Relaxed crystal structures

KIr3O6 (Cmcm), relaxed in r2SCAN:
{"group": "Cmcm", "cell": {"a": 9.389, "b": 5.432, "c": 12.257}, "sites": [["K", "4c", 0, 0.6655, 0.25], ["Ir", "4a", 0, 0, 0], ["Ir", "8e", 0.3319, 0, 0], ["O", "8f", 0, 0.3341, 0.0732], ["O", "16h", 0.3339, 0.3324, 0.0759]]}

NaCaIr2O6 (Pmmn), relaxed in r2SCAN:
{"group": "Pmmn", "origin": 2, "cell": {"a": 3.119, "b": 7.237, "c": 9.98}, "sites": [["Ca", "2a", 0.25, 0.25, -0.0022], ["Na", "2b", 0.25, 0.75, 0.4972], ["Ir", "4e", 0.25, 0.0002, 0.7507], ["O", "2a", 0.25, 0.25, 0.6829], ["O", "2b", 0.25, 0.75, 0.8302], ["O", "4e", 0.25, 0.95, 0.1227], ["O", "4e", 0.25, 0.0558, 0.3652]]}

CaWO4 (Cmc21), no spin, relaxed in r2SCAN:
{"group": "Cmc2_1", "cell": {"a": 3.822, "b": 14.762, "c": 5.465}, "sites": [["Ca", "4a", 0, 0.8194, 0.445], ["W", "4a", 0, 0.4105, -0.0045], ["O", "4a", 0, 0.3418, 0.7242], ["O", "4a", 0, 0.3059, 0.2016], ["O", "4a", 0, 0.4785, 0.3341], ["O", "4a", 0, 0.9135, 0.0329]]}

Ca2Re2O7 (Cmc21), relaxed in r2SCAN:
{"group": "Cmc2_1", "cell": {"a": 3.874, "b": 26.056, "c": 5.418}, "sites": [["Ca", "4a", 0, 0.5565, 0.75], ["Ca", "4a", 0, 0.7137, 0.2902], ["Re", "4a", 0, 0.0533, 0.2561], ["Re", "4a", 0, 0.1578, 0.7427], ["O", "4a", 0, 0.012, 0.5704], ["O", "4a", 0, 0.1122, 0.4651], ["O", "4a", 0, 0.0912, 0.9433], ["O", "4a", 0, 0.1959, 0.0249], ["O", "4a", 0, 0.2168, 0.5353], ["O", "4a", 0, 0.5496, 0.2571], ["O", "4a", 0, 0.6548, 0.7332]]}

CaReO4 (I41/a), relaxed in r2SCAN:
{"group": "I4_1/a", "origin": 2, "cell": {"a": 5.253, "c": 11.385}, "sites": [["Ca", "4b", 0, 0.25, 0.625], ["Re", "4a", 0, 0.25, 0.125], ["O", "16f", 0.1574, -0.0013, 0.2018]]}

CaReO4 (P21/c), relaxed in r2SCAN:
{"group": "P2_1/c", "cell": {"a": 4.904, "b": 5.335, "c": 12.276, "beta": 90.5}, "sites": [["Ca", "4e", 0.7281, 0.5211, 0.1729], ["Re", "4e", 0.2186, 0.0303, 0.0637], ["O", "4e", 0.9131, 0.2383, 0.052], ["O", "4e", 0.4079, 0.165, 0.9449], ["O", "4e", 0.3682, 0.2397, 0.1675], ["O", "4e", 0.1213, 0.8027, 0.1626]]}

CaReO4 (I41/amd), relaxed in r2SCAN:
{"group": "I4_1/amd", "origin": 2, "cell": {"a": 7.332, "c": 6.647}, "sites": [["Ca", "4a", 0, 0.75, 0.125], ["Re", "4b", 0, 0.25, 0.375], ["O", "16h", 0, 0.4356, 0.2024]]}
